Relaxed structures: In0.125Al0.8125Ga0.0625As0.0625P0.9375/In0.0625Al0.625Ga0.3125As on In0.5625Al0.4375P(001)

Each layer is strained to the substrate's lattice, and an alloy is one quasirandom cell.

Bulk In0.125Al0.8125Ga0.0625As0.0625P0.9375, strained in its (001) plane (13 Al, 1 As, 1 Ga, 2 In and 15 P atoms), relaxed in r2SCAN+rVV10:
32
Lattice="8.0624 0 0 0 8.0624 0 0 0 10.6788" pbc="T T T"
Ga 0.016 4.045 0.691
Al 4.016 4.055 0.685
Al 0.017 8.05 0.687
Al 4.017 8.044 0.681
P 6.04 4.039 1.994
P 2.023 4.05 2.02
P 2.034 8.047 1.991
P 6.03 8.06 1.965
Al 2.072 2.004 3.285
Al 5.989 2.004 3.28
Al 2.03 6.063 3.31
Al 6.029 6.064 3.304
As 8.061 1.918 4.587
P 4.019 6.046 4.642
P 0.007 6.146 4.556
P 4.031 2.016 4.673
In 0.02 4.085 6.015
Al 4.014 4.05 5.986
Al 0.015 8.004 6.016
Al 4.016 8.042 5.983
P 6.04 7.952 7.27
P 2.123 4.035 7.437
P 5.941 4.134 7.352
P 2.023 8.052 7.356
Al 2.032 2.002 8.706
In 6.033 1.996 8.701
Al 2.038 6.057 8.713
Al 6.025 6.059 8.711
P 0.001 6.047 10.012
P 4.031 6.06 10.039
P 0.096 2.015 10.091
P 3.933 2.008 10.122

A superlattice of the two layers (35 Al, 26 As, 9 Ga, 4 In and 22 P atoms), relaxed in r2SCAN:
96
Lattice="8.0624 0 0 0 8.0624 0 0 0 33.0433" pbc="T T T"
Al 4.049 8.038 0.639
Ga 8.043 4.049 0.697
Al 4.049 4.062 0.679
Al 8.043 8.048 0.697
P 2.044 0.002 1.941
P 2.026 4.037 1.983
P 6.033 4.061 2.035
P 6.015 8.038 1.994
Al 2.077 2.003 3.27
Al 5.981 2.003 3.285
Al 2.035 6.068 3.274
Al 6.024 6.066 3.344
As 0.003 1.916 4.578
P 3.999 6.047 4.647
P 0.026 6.149 4.553
P 4.024 2.016 4.675
In 0.026 4.084 6.013
Al 4.007 4.051 5.99
Al 0.022 8.005 6.015
Al 4.009 8.043 5.984
P 6.039 7.952 7.264
P 2.124 4.034 7.447
P 5.94 4.135 7.352
P 2.023 8.055 7.36
Al 2.035 1.998 8.712
In 6.03 1.993 8.705
Al 2.04 6.061 8.717
Al 6.022 6.063 8.713
P 0.003 6.051 10.009
P 0.1 2.012 10.09
P 3.929 1.998 10.136
P 4.029 6.068 10.051
Ga 0.022 4.046 11.36
Al 4.011 4.054 11.363
Al 0.022 8.049 11.369
Al 4.011 8.042 11.398
P 6.043 4.032 12.647
P 6.05 0 12.656
P 2.021 4.055 12.703
P 2.013 8.038 12.714
Al 2.053 2.018 13.979
Al 6.012 2.019 13.957
Al 2.011 6.044 14.037
Al 6.051 6.045 13.959
P 4.039 2.017 15.321
As 8.057 2.02 15.335
P 4.064 6.045 15.294
P 8.03 6.039 15.305
Al 4.056 4.048 16.622
Al 4.056 8.044 16.623
Al 8.035 4.086 16.67
Al 8.036 8.002 16.662
As 2.026 4.134 17.988
As 2.025 7.958 17.989
As 6.033 4.041 18.092
As 6.036 8.052 18.094
In 2.016 2.017 19.484
Ga 6.045 2.018 19.506
Ga 2.025 6.045 19.505
Al 6.036 6.043 19.519
As 0.001 6.048 20.922
As 4.029 6.048 20.941
As 4.117 2.012 21.001
As 7.976 2.012 20.998
Ga 4.043 4.04 22.368
Ga 8.051 4.043 22.363
Al 8.05 8.048 22.366
Al 4.044 8.05 22.373
As 2.015 -0.001 23.763
As 2.015 4.033 23.769
As 6.048 4.041 23.79
As 6.048 8.052 23.785
Ga 2.016 2.015 25.184
Al 6.047 2.013 25.184
Al 6.047 6.049 25.181
Al 2.017 6.051 25.185
As 4.034 2.015 26.607
As 8.06 2.015 26.604
As 4.045 6.047 26.582
As 8.051 6.048 26.58
Al 4.047 4.045 28.001
Al 8.048 4.045 27.995
Al 4.047 8.049 28.006
Al 8.049 8.05 28.001
As 6.052 0.001 29.444
As 6.052 4.031 29.434
As 2.012 4.124 29.354
As 2.014 7.973 29.363
In 2.014 2.023 30.869
Ga 6.05 2.022 30.867
Ga 2.01 6.043 30.862
Al 6.053 6.042 30.856
As 4.037 6.039 32.26
As 8.057 6.05 32.292
As 4.129 2.029 32.366
As 7.968 2.016 32.378
